Relaxed structures from a DFT study of interstitial C near the interface of SiO2 on the polar faces of 4H-SiC

They can include metastable forms and reference structures, such as a clean host or a free molecule. Learned potentials proposed many of the starting structures, and made any amorphous part.

A periodic cell (C92H8O63Si120, charge -2), relaxed in r2SCAN:
283
Lattice="11.0972 0 0 -0.4268 11.089 0 -0.8096 0.6209 25.9901" pbc="T T T"
C 4.084 4.617 0.46
C 4.955 1.624 0.64
C 3.189 7.612 0.607
C 7.994 1.005 0.73
C 7.1 3.835 0.666
C 0.995 5.284 0.71
C 6.183 6.843 0.65
C 8.296 9.001 0.692
C 10.876 0.09 0.76
C 1.915 2.366 0.76
C 10.055 3.026 0.778
C 9.206 6.044 0.813
C 0.206 8.269 0.806
C 5.325 9.81 0.76
C 2.34 10.542 0.759
Si 3.654 2.896 1.237
Si 5.81 5.071 1.19
Si 2.77 5.837 1.154
Si 6.634 2.154 1.329
Si 4.902 8.075 1.312
Si 7.052 10.293 1.28
Si 1.486 0.647 1.385
Si 0.642 3.566 1.394
Si 8.767 4.288 1.378
Si -0.201 6.564 1.446
Si 7.864 7.292 1.351
Si 1.92 8.797 1.359
Si 10.003 9.476 1.381
Si 4.057 11.029 1.372
Si 9.659 1.343 1.498
C 5.824 5.022 3.015
C 2.762 5.838 3.07
C 6.627 2.119 3.214
C 3.645 2.898 3.16
C 8.769 4.327 3.247
C 7.878 7.295 3.23
C 4.888 8.057 3.168
C 1.915 8.799 3.244
C 7.044 10.276 3.195
C 4.046 11.022 3.242
C 1.487 0.661 3.261
C 9.628 1.366 3.329
C 0.657 3.605 3.268
C -0.204 6.562 3.292
C 10.008 9.503 3.26
Si 4.532 6.255 3.702
Si 5.345 3.392 3.815
Si 2.397 4.159 3.827
Si 7.433 5.56 3.83
Si 6.565 8.517 3.841
Si 6.184 0.406 3.852
Si 3.207 1.185 3.855
Si 0.234 1.896 3.919
Si 8.32 2.613 3.879
Si 10.47 4.835 3.887
Si 1.544 7.067 3.891
Si 9.578 7.781 3.888
Si 3.617 9.265 3.897
Si 0.628 10.019 3.884
Si 8.729 10.729 3.896
C 4.867 5.894 5.35
C 5.394 3.253 5.733
C 2.36 4.203 5.747
C 7.566 5.523 5.74
C 3.895 6.889 5.72
C 6.517 8.54 5.747
C 6.178 0.38 5.754
C 3.167 1.258 5.76
C 0.207 1.915 5.798
C 8.327 2.603 5.769
C 10.475 4.843 5.774
C 1.291 7.152 5.773
C 9.497 7.82 5.773
C 3.521 9.491 5.781
C 0.582 10.066 5.78
C 8.707 10.747 5.782
Si 5.897 4.943 6.333
Si 7.795 7.293 6.346
Si 1.482 0.696 6.395
Si 9.592 1.383 6.381
Si 6.629 2.067 6.374
Si 3.643 2.966 6.364
Si 0.669 3.648 6.378
Si 8.796 4.321 6.372
Si 2.576 5.971 6.418
Si -0.323 6.601 6.382
Si 4.755 8.251 6.411
Si 1.862 8.838 6.387
Si 9.983 9.53 6.392
Si 6.997 10.244 6.389
Si 4.009 11.127 6.394
C 5.726 5.112 8.233
C 7.837 7.331 8.241
C 1.474 0.687 8.299
C 9.578 1.392 8.267
C 6.591 2.123 8.273
C 3.614 2.911 8.284
C 0.639 3.637 8.272
C 8.735 4.349 8.266
C 2.71 5.861 8.325
C -0.253 6.588 8.273
C 4.867 8.116 8.313
C 1.884 8.819 8.294
C 9.994 9.54 8.291
C 7.006 10.285 8.298
C 4.027 11.06 8.308
Si 6.989 3.861 8.841
Si 9.133 6.116 8.837
Si 7.875 0.918 8.919
Si 4.88 1.68 8.941
Si 1.911 2.42 8.919
Si 10.039 3.107 8.857
Si 4.017 4.636 8.891
Si 1.022 5.357 8.931
Si 6.137 6.847 8.865
Si 3.167 7.588 8.916
Si 0.178 8.307 8.904
Si 8.278 9.045 8.901
Si 5.298 9.816 8.943
Si 2.324 10.542 8.917
Si -0.668 11.27 8.908
C 10.041 3.101 10.729
C 6.974 3.857 10.703
C 9.137 6.128 10.696
C 7.871 0.931 10.843
C 1.899 2.424 10.842
C 4.024 4.629 10.826
C 1.023 5.354 10.849
C 6.144 6.842 10.789
C 3.172 7.587 10.84
C 0.176 8.306 10.809
C 8.28 9.053 10.811
C 2.315 10.54 10.82
C -0.677 11.282 10.813
C 4.87 1.672 10.884
C 5.297 9.811 10.855
Si 8.719 4.362 11.114
Si 1.462 0.69 11.418
Si 5.754 5.107 11.389
Si -0.281 6.573 11.411
Si 7.857 7.309 11.394
Si 1.88 8.814 11.428
Si 9.998 9.552 11.406
Si 9.578 1.433 11.46
Si 6.596 2.176 11.458
Si 3.591 2.923 11.499
Si 0.59 3.632 11.467
Si 2.746 5.86 11.454
Si 4.883 8.077 11.463
Si 7.009 10.291 11.453
Si 4.008 11.02 11.489
C 8.725 4.348 12.844
C 1.462 0.691 13.286
C 5.799 5.093 13.284
C -0.304 6.548 13.323
C 7.881 7.283 13.304
C 1.861 8.811 13.312
C 9.999 9.571 13.287
C 6.607 2.188 13.403
C 0.551 3.637 13.432
C 2.767 5.872 13.374
C 4.902 8.068 13.423
C 7.008 10.291 13.351
C 4.003 10.997 13.421
C 9.571 1.464 13.454
C 3.569 2.936 13.477
Si 7.619 5.45 13.812
Si 8.342 2.89 13.899
Si 10.18 4.805 13.87
Si 4.537 6.311 13.931
Si 1.405 7.086 13.909
Si 9.577 7.827 13.866
Si 0.602 10.058 13.901
Si 8.715 10.791 13.948
Si 6.155 0.439 13.975
Si 3.148 1.163 13.976
Si 0.211 1.887 14.009
Si 5.333 3.425 13.972
Si 2.235 4.208 14.049
Si 6.643 8.539 13.979
Si 3.541 9.231 14.041
C 8.703 4.419 15.169
H 1.25 7.159 15.358
O 9.518 7.96 15.503
O 6.045 0.437 15.598
O 2.944 1.045 15.615
O 5.492 3.633 15.613
O 4.77 6.176 15.571
O 6.967 8.579 15.621
O 0.657 10.224 15.555
O 8.718 10.535 15.588
O 0.414 1.672 15.679
O 1.988 4.49 15.675
O 3.314 8.96 15.67
Si 8.466 9.023 16.146
Si 1.519 0.558 16.236
H 8.681 4.461 16.255
Si 5.17 4.925 16.53
H 10.38 1.753 17.08
Si 2.387 5.143 17.106
O 2.429 6.761 17.12
Si 3.068 8.256 17.12
Si 6.205 0.757 17.153
O 7.427 1.797 17.328
O 3.868 4.585 17.433
O 6.261 5.292 17.665
O 8.735 8.973 17.718
O 4.866 1.464 17.751
O 4.532 8.185 17.796
O 1.214 11.513 17.841
O 9.999 1.543 17.947
O 6.065 10.42 17.887
O 2.087 9.114 18.085
O 1.479 4.586 18.326
Si 8.592 2.16 18.389
O 8.706 3.782 18.528
Si 5.561 9.077 18.649
O 8.93 6.491 18.708
Si 8.374 7.999 18.95
Si 1.468 10.335 18.953
Si 4.537 2.222 19.149
O 6.761 8.077 19.063
O 2.973 2.605 19.275
Si 5.866 5.047 19.258
O 5.47 3.491 19.419
Si 8.686 5.085 19.493
Si 1.863 3.709 19.649
H 4.818 5.943 19.734
O 0.051 10.016 19.652
O 8.153 1.451 19.776
O 4.825 9.561 19.988
O 7.21 5.237 20.143
O 0.507 3.003 20.188
O 2.488 10.682 20.186
O 4.952 1.171 20.293
O 9.032 8.596 20.284
O 9.79 4.879 20.646
Si 4.043 10.776 20.69
Si 10.085 9.693 20.829
O 2.424 4.659 20.861
Si 8.66 1.17 21.284
Si -0.527 3.611 21.298
O 9.253 10.996 21.307
O 9.508 2.486 21.719
O 1.037 6.699 21.735
O -0.237 9.021 22.075
O 7.34 0.932 22.2
Si 1.651 5.257 22.169
O 4.517 10.681 22.231
O 0.413 4.22 22.485
Si 0.192 7.631 22.766
Si 5.629 11.522 23.087
O 9.963 6.785 23.197
O 2.546 5.518 23.478
O 5.241 1.575 23.845
O 1.159 7.911 24.029
O 8.86 4.431 24.086
O 4.092 3.683 24.177
O 3.948 8.169 24.233
O 6.695 8.241 24.232
O 9.822 2.017 24.301
O 5.087 5.981 24.259
O 2.402 10.103 24.317
O 8.722 10.37 24.32
O 6.18 10.633 24.293
O 0.022 11.206 24.331
O 2.638 1.56 24.358
Si 9.592 5.86 24.474
Si 3.69 5.164 24.589
Si 4.079 2.203 24.761
Si 5.339 7.502 24.789
Si 2.462 8.55 24.765
Si 7.336 9.651 24.835
Si 1.519 11.299 24.916
Si 9.659 11.608 24.894
Si 8.848 3.094 25.05
O 7.521 2.072 25.312
O -0.089 5.656 25.267
O 8.54 6.739 25.344
H 6.384 4.38 25.569
H 1.018 3.002 25.656
H -0.621 8.845 25.701
H 4.485 10.472 25.66

A periodic cell (C92H8O63Si120, charge -2), relaxed in r2SCAN:
283
Lattice="11.0972 0 0 -0.4268 11.089 0 -0.8096 0.6209 25.9901" pbc="T T T"
C 4.067 4.638 0.496
C 4.938 1.64 0.632
C 3.173 7.62 0.607
C 7.963 1.037 0.739
C 0.979 5.299 0.729
C 6.171 6.858 0.671
C 8.274 9.027 0.695
C 10.854 0.109 0.763
C 1.891 2.377 0.762
C 10.021 3.049 0.782
C 7.042 3.89 0.764
C 9.188 6.065 0.807
C 0.177 8.287 0.779
C 5.301 9.813 0.771
C 2.319 10.556 0.75
Si 3.631 2.901 1.24
Si 2.761 5.858 1.177
Si 6.601 2.178 1.348
Si 5.75 5.133 1.291
Si 4.882 8.075 1.329
Si 1.893 8.807 1.34
Si 7.024 10.314 1.286
Si 1.468 0.654 1.396
Si 0.614 3.576 1.39
Si 8.743 4.318 1.39
Si -0.221 6.588 1.434
Si 7.857 7.317 1.351
Si 9.983 9.495 1.384
Si 4.037 11.047 1.367
Si 9.635 1.36 1.501
C 2.756 5.846 3.125
C 6.604 2.159 3.225
C 3.624 2.914 3.155
C 5.74 5.112 3.185
C 7.881 7.316 3.223
C 4.875 8.053 3.176
C 1.909 8.79 3.2
C 7.023 10.308 3.196
C 4.041 11.078 3.214
C 1.473 0.664 3.269
C 9.604 1.386 3.331
C 0.625 3.609 3.263
C 8.746 4.356 3.257
C -0.216 6.571 3.283
C 9.997 9.521 3.255
Si 5.317 3.391 3.836
Si 2.35 4.138 3.822
Si 7.448 5.597 3.849
Si 4.461 6.355 3.814
Si 1.507 7.092 3.845
Si 6.159 0.435 3.876
Si 3.19 1.187 3.878
Si 0.216 1.891 3.927
Si 8.301 2.635 3.889
Si 10.453 4.848 3.889
Si 9.586 7.805 3.885
Si 6.569 8.561 3.852
Si 3.628 9.373 3.926
Si 0.638 10.014 3.906
Si 8.713 10.745 3.903
C 4.364 9.328 5.626
C 2.917 9.74 5.642
C 6.185 0.515 5.747
C 5.328 3.398 5.739
C 2.339 4.183 5.734
C 7.465 5.585 5.747
C 4.487 6.309 5.73
C 6.749 8.509 5.741
C 3.172 1.307 5.755
C 0.197 1.914 5.798
C 8.318 2.656 5.771
C 10.448 4.855 5.77
C 1.487 7.081 5.751
C 9.627 7.794 5.773
C 0.434 10.08 5.786
C 8.656 10.776 5.781
Si 4.013 11.037 6.337
Si 1.499 0.672 6.38
Si 9.575 1.398 6.375
Si 6.604 2.172 6.366
Si 3.611 2.956 6.373
Si 0.648 3.639 6.371
Si 8.745 4.362 6.37
Si 5.75 5.097 6.355
Si 2.777 5.885 6.376
Si -0.197 6.571 6.369
Si 7.943 7.297 6.367
Si 5.08 7.967 6.399
Si 1.676 8.834 6.423
Si 9.912 9.554 6.401
Si 6.946 10.283 6.369
C 1.475 0.67 8.288
C 9.573 1.389 8.26
C 6.584 2.132 8.263
C 3.617 2.899 8.288
C 0.646 3.628 8.261
C 8.736 4.353 8.26
C 5.738 5.103 8.254
C 2.763 5.842 8.284
C -0.214 6.573 8.259
C 7.875 7.314 8.257
C 4.905 8.028 8.296
C 1.867 8.781 8.311
C 9.983 9.529 8.299
C 6.998 10.273 8.282
C 4.026 11.011 8.269
Si 10.042 3.1 8.847
Si 6.996 3.85 8.842
Si 9.168 6.104 8.84
Si 7.865 0.908 8.9
Si 4.878 1.639 8.909
Si 1.915 2.397 8.909
Si 4.039 4.611 8.914
Si 1.058 5.345 8.907
Si 6.176 6.812 8.909
Si 3.184 7.564 8.9
Si 0.173 8.293 8.921
Si 8.276 9.04 8.904
Si 5.294 9.777 8.886
Si 2.328 10.518 8.881
Si -0.668 11.261 8.896
C 10.05 3.089 10.719
C 6.985 3.842 10.702
C 9.163 6.11 10.697
C 7.873 0.914 10.828
C 1.905 2.404 10.832
C 4.039 4.608 10.835
C 1.051 5.339 10.831
C 6.171 6.816 10.811
C 3.187 7.565 10.826
C 0.176 8.287 10.816
C 8.283 9.038 10.812
C 5.301 9.776 10.822
C 2.319 10.518 10.799
C -0.673 11.267 10.804
C 4.876 1.643 10.863
Si 8.731 4.346 11.113
Si 1.47 0.667 11.403
Si 9.582 1.417 11.446
Si 6.599 2.154 11.444
Si 5.771 5.084 11.401
Si -0.261 6.554 11.411
Si 7.881 7.292 11.402
Si 1.89 8.797 11.414
Si 10.001 9.538 11.403
Si 7.007 10.272 11.437
Si 3.6 2.895 11.489
Si 0.604 3.615 11.454
Si 2.764 5.843 11.454
Si 4.897 8.056 11.458
Si 4.014 10.989 11.464
C 8.736 4.332 12.842
C 1.471 0.671 13.273
C 5.812 5.072 13.29
C -0.288 6.526 13.322
C 7.898 7.265 13.309
C 1.872 8.791 13.302
C 10.008 9.554 13.283
C 7.013 10.274 13.339
C 9.579 1.446 13.441
C 6.613 2.168 13.393
C 0.562 3.619 13.422
C 2.78 5.854 13.372
C 4.914 8.049 13.419
C 4.013 10.974 13.404
C 3.579 2.914 13.469
Si 7.633 5.431 13.815
Si 8.35 2.869 13.891
Si 10.192 4.784 13.867
Si 4.549 6.293 13.931
Si 1.419 7.068 13.905
Si 9.593 7.81 13.865
Si 0.612 10.04 13.891
Si 8.721 10.774 13.938
Si 6.161 0.42 13.965
Si 3.158 1.141 13.962
Si 0.22 1.867 13.995
Si 5.342 3.403 13.969
Si 2.245 4.188 14.044
Si 6.655 8.522 13.973
Si 3.551 9.212 14.032
C 8.715 4.395 15.167
H 1.265 7.145 15.354
O 9.534 7.948 15.502
O 0.667 10.206 15.546
O 6.048 0.426 15.589
O 2.955 1.023 15.602
O 5.498 3.611 15.611
O 4.778 6.157 15.57
O 6.979 8.564 15.616
O 8.724 10.523 15.579
O 0.423 1.654 15.667
O 1.997 4.471 15.672
O 3.322 8.943 15.662
Si 8.478 9.011 16.14
Si 1.529 0.541 16.224
H 8.694 4.436 16.253
Si 5.178 4.905 16.527
Si 6.207 0.747 17.144
H 10.383 1.734 17.075
Si 2.396 5.126 17.104
O 2.438 6.743 17.116
Si 3.073 8.241 17.113
O 7.432 1.785 17.323
O 3.877 4.566 17.431
O 4.87 1.459 17.744
O 6.27 5.273 17.661
O 8.743 8.965 17.712
O 4.535 8.173 17.792
O 1.222 11.5 17.83
O 10.004 1.532 17.944
O 6.064 10.411 17.881
O 2.088 9.099 18.076
O 1.492 4.576 18.332
Si 8.596 2.151 18.383
O 8.714 3.773 18.523
Si 5.566 9.066 18.643
O 8.938 6.482 18.703
Si 8.381 7.99 18.943
Si 1.472 10.323 18.942
Si 4.545 2.211 19.146
O 6.768 8.067 19.054
O 2.982 2.597 19.285
Si 5.874 5.034 19.254
O 5.48 3.479 19.421
Si 8.694 5.076 19.488
O 0.055 10.013 19.645
Si 1.874 3.703 19.659
H 4.826 5.931 19.729
O 8.156 1.448 19.774
O 4.833 9.545 19.987
O 7.218 5.228 20.139
O 0.517 2.997 20.195
O 2.495 10.669 20.174
O 4.963 1.155 20.285
O 9.038 8.588 20.278
O 9.795 4.87 20.644
Si 4.049 10.762 20.682
Si 10.087 9.69 20.821
O 2.43 4.652 20.876
Si 8.66 1.166 21.281
Si -0.522 3.605 21.301
O 9.249 10.989 21.301
O 9.513 2.478 21.72
O 1.042 6.695 21.738
O -0.233 9.02 22.068
O 7.337 0.932 22.197
Si 1.653 5.254 22.18
O 4.516 10.671 22.226
O 0.412 4.218 22.492
Si 0.196 7.633 22.761
Si 5.616 11.531 23.079
O 9.968 6.788 23.197
O 2.534 5.523 23.5
O 5.215 1.59 23.814
O 1.157 7.916 24.026
O 8.851 4.45 24.088
O 4.086 3.704 24.198
O 3.942 8.184 24.245
O 9.772 2.03 24.311
O 5.08 5.992 24.281
O 6.678 8.26 24.252
O 2.381 10.114 24.318
O 8.704 10.387 24.322
O 6.161 10.66 24.301
O 0.001 11.238 24.323
O 2.625 1.575 24.352
Si 9.594 5.873 24.478
Si 3.682 5.182 24.612
Si 4.069 2.214 24.754
Si 5.329 7.513 24.81
Si 2.451 8.562 24.767
Si 7.316 9.675 24.842
Si 1.5 11.316 24.911
Si 9.638 11.625 24.898
Si 8.808 3.118 25.054
O 7.455 2.135 25.32
O -0.086 5.677 25.28
O 8.536 6.751 25.34
H 0.997 3.003 25.658
H 6.269 4.503 25.66
H -0.678 8.862 25.675
H 4.462 10.451 25.67

A periodic cell (C92H8O63Si120, charge -2), relaxed in r2SCAN:
283
Lattice="11.0972 0 0 -0.4268 11.089 0 -0.8096 0.6209 25.9901" pbc="T T T"
C 4.061 4.642 0.405
C 3.171 7.646 0.546
C 4.941 1.662 0.627
C 7.098 3.851 0.615
C 0.964 5.3 0.646
C 6.171 6.882 0.595
C 7.977 1.035 0.732
C 8.283 9.027 0.678
C 5.317 9.867 0.703
C 2.329 10.571 0.738
C 10.861 0.117 0.755
C 1.901 2.392 0.752
C 10.035 3.053 0.773
C 9.182 6.069 0.798
C 0.189 8.294 0.786
Si 5.808 5.09 1.098
Si 2.727 5.862 1.053
Si 3.64 2.928 1.224
Si 4.888 8.133 1.219
Si 6.615 2.191 1.332
Si 7.844 7.319 1.334
Si 1.907 8.822 1.32
Si 7.04 10.327 1.266
Si 4.046 11.066 1.347
Si 1.473 0.672 1.375
Si 0.625 3.591 1.382
Si 8.744 4.314 1.373
Si -0.219 6.582 1.413
Si 9.988 9.501 1.37
Si 9.643 1.372 1.498
C 5.819 5.041 2.902
C 2.702 5.865 2.953
C 4.869 8.124 3.07
C 6.596 2.169 3.222
C 3.629 2.928 3.152
C 8.733 4.36 3.248
C 7.856 7.322 3.217
C 1.907 8.814 3.213
C 10 9.521 3.25
C 7.03 10.304 3.184
C 4.041 11.052 3.226
C 1.479 0.678 3.254
C 9.612 1.392 3.331
C 0.643 3.629 3.259
C -0.228 6.574 3.269
Si 4.5 6.299 3.402
Si 6.181 0.446 3.848
Si 3.199 1.206 3.849
Si 5.303 3.48 3.843
Si 2.396 4.191 3.821
Si 7.37 5.598 3.836
Si 1.512 7.067 3.812
Si 6.55 8.54 3.828
Si 3.62 9.303 3.833
Si 0.225 1.915 3.915
Si 8.295 2.642 3.885
Si 10.442 4.843 3.88
Si 9.565 7.798 3.877
Si 0.624 10.03 3.872
Si 8.721 10.749 3.891
C 4.801 5.881 4.991
C 1.482 7.068 5.733
C 6.563 8.544 5.743
C 3.613 9.324 5.748
C 6.184 0.4 5.751
C 3.187 1.189 5.759
C 0.212 1.9 5.798
C 8.31 2.621 5.777
C 5.351 3.321 5.771
C 2.36 4.158 5.755
C 10.457 4.841 5.77
C 7.484 5.568 5.755
C 9.572 7.804 5.767
C 0.624 10.029 5.773
C 8.725 10.747 5.78
Si 5.726 5.106 6.33
C 4.374 6.431 6.269
Si 1.492 0.671 6.397
Si 9.586 1.391 6.384
Si 6.599 2.114 6.393
Si 3.643 2.914 6.385
Si 0.66 3.637 6.384
Si 8.742 4.354 6.383
Si -0.224 6.575 6.362
Si 7.844 7.297 6.357
Si 1.919 8.789 6.374
Si 10.011 9.523 6.393
Si 7.011 10.255 6.391
Si 4.042 11.039 6.379
Si 2.71 5.861 6.519
Si 4.868 8.123 6.5
C 1.484 0.67 8.302
C 9.585 1.384 8.27
C 6.598 2.113 8.291
C 3.618 2.892 8.303
C 0.643 3.625 8.282
C 8.741 4.343 8.278
C 5.762 5.075 8.311
C -0.222 6.577 8.261
C 7.854 7.325 8.251
C 1.908 8.796 8.288
C 10.011 9.53 8.291
C 7.018 10.276 8.305
C 4.039 11.029 8.3
C 2.704 5.835 8.408
C 4.89 8.116 8.387
Si 9.152 6.107 8.836
Si 7.883 0.909 8.929
Si 4.888 1.659 8.944
Si 1.917 2.405 8.931
Si 10.042 3.099 8.865
Si 7.004 3.844 8.878
Si 4.047 4.615 8.939
Si 6.156 6.815 8.906
Si 0.198 8.294 8.906
Si 8.292 9.036 8.909
Si 2.337 10.522 8.919
Si -0.658 11.26 8.912
Si 1.024 5.338 8.969
Si 3.183 7.57 8.956
Si 5.315 9.809 8.976
C 10.052 3.086 10.739
C 6.997 3.83 10.741
C 9.156 6.114 10.701
C 6.165 6.826 10.826
C 0.192 8.29 10.814
C 8.295 9.04 10.821
C 2.329 10.522 10.824
C -0.664 11.268 10.818
C 7.885 0.914 10.855
C 4.883 1.652 10.894
C 1.908 2.407 10.854
C 4.037 4.607 10.866
C 1.028 5.334 10.879
C 3.187 7.571 10.87
C 5.315 9.802 10.881
Si 8.736 4.346 11.133
Si 1.474 0.673 11.426
Si 5.774 5.085 11.416
Si -0.269 6.558 11.429
Si 7.877 7.294 11.412
Si 1.894 8.799 11.443
Si 10.012 9.537 11.414
Si 9.59 1.419 11.469
Si 6.612 2.155 11.478
Si 3.603 2.901 11.518
Si 0.598 3.613 11.485
Si 2.758 5.84 11.479
Si 4.902 8.062 11.488
Si 7.026 10.278 11.471
Si 4.021 11.004 11.504
C 8.746 4.34 12.863
C 1.475 0.675 13.295
C 5.816 5.077 13.312
C -0.29 6.536 13.341
C 7.9 7.27 13.323
C 1.873 8.797 13.326
C 10.014 9.557 13.296
C 6.62 2.169 13.426
C 0.564 3.62 13.447
C 2.78 5.857 13.395
C 4.917 8.054 13.446
C 7.024 10.276 13.367
C 4.014 10.981 13.434
C 9.585 1.449 13.462
C 3.582 2.916 13.494
Si 7.637 5.436 13.832
Si 8.357 2.876 13.913
Si 10.198 4.792 13.89
Si 1.418 7.072 13.925
Si 9.593 7.816 13.884
Si 0.614 10.043 13.912
Si 6.166 0.421 13.989
Si 3.161 1.146 13.989
Si 0.223 1.871 14.019
Si 5.346 3.408 13.993
Si 4.55 6.296 13.952
Si 6.659 8.524 13.995
Si 8.729 10.778 13.959
Si 2.248 4.19 14.062
Si 3.553 9.216 14.056
C 8.721 4.403 15.188
H 1.259 7.151 15.373
O 9.536 7.954 15.521
O 6.042 0.404 15.611
O 2.954 1.027 15.628
O 5.495 3.616 15.636
O 4.773 6.162 15.593
O 6.982 8.568 15.638
O 0.665 10.209 15.567
O 8.734 10.527 15.6
O 0.423 1.657 15.689
O 1.997 4.472 15.685
O 3.317 8.947 15.684
Si 1.527 0.544 16.245
Si 8.48 9.016 16.159
H 8.698 4.444 16.273
Si 5.17 4.91 16.55
H 10.389 1.743 17.084
Si 2.387 5.129 17.114
O 2.428 6.745 17.135
Si 3.066 8.242 17.132
Si 6.204 0.744 17.161
O 7.431 1.783 17.315
O 3.867 4.573 17.453
O 6.26 5.279 17.685
O 8.736 8.971 17.733
O 4.871 1.462 17.756
O 4.529 8.172 17.81
O 10.002 1.538 17.949
O 6.059 10.413 17.909
O 1.218 11.503 17.851
O 2.082 9.1 18.095
O 1.465 4.564 18.32
Si 8.59 2.155 18.378
O 8.701 3.777 18.516
O 8.923 6.483 18.704
Si 5.555 9.066 18.662
Si 8.369 7.99 18.956
Si 1.462 10.322 18.959
O 6.758 8.066 19.073
Si 4.535 2.212 19.155
O 2.97 2.592 19.28
Si 5.865 5.035 19.278
O 5.465 3.48 19.441
Si 8.684 5.075 19.486
Si 1.854 3.692 19.643
O 0.038 10.01 19.646
O 8.14 1.454 19.766
H 4.821 5.933 19.759
O 4.816 9.542 20.003
O 0.504 2.98 20.188
O 7.215 5.223 20.154
O 2.476 10.665 20.197
O 4.944 1.153 20.294
O 9.027 8.581 20.293
O 9.794 4.867 20.631
Si 4.032 10.761 20.696
O 2.405 4.66 20.844
Si 10.07 9.694 20.822
Si 8.645 1.171 21.271
Si -0.532 3.598 21.29
O 9.231 10.993 21.293
O 9.497 2.481 21.713
O 0.996 6.697 21.71
Si 1.626 5.261 22.144
O -0.248 9.036 22.072
O 7.323 0.942 22.186
O 4.505 10.678 22.238
O 0.401 4.216 22.477
Si 0.162 7.633 22.744
Si 5.615 11.536 23.077
O 9.92 6.803 23.169
O 2.532 5.536 23.441
O 5.226 1.589 23.832
O 1.141 7.91 24
O 4.099 3.708 24.142
O 8.796 4.447 24.069
O 5.069 6.017 24.217
O 3.934 8.211 24.181
O 6.69 8.276 24.187
O 2.629 1.595 24.346
O 9.797 2.051 24.298
O 2.362 10.133 24.268
O 8.716 10.398 24.31
O 6.176 10.664 24.289
O 0.003 11.253 24.316
Si 9.536 5.875 24.441
Si 3.678 5.186 24.544
Si 4.073 2.235 24.744
Si 5.328 7.542 24.735
Si 2.442 8.581 24.709
Si 7.33 9.676 24.819
Si 1.503 11.333 24.892
Si 9.641 11.643 24.887
Si 8.816 3.12 25.046
O -0.147 5.641 25.221
O 7.498 2.091 25.314
O 8.505 6.763 25.328
H 6.412 4.355 25.526
H 1.001 3.026 25.648
H 4.494 10.577 25.607
H -0.646 8.872 25.68
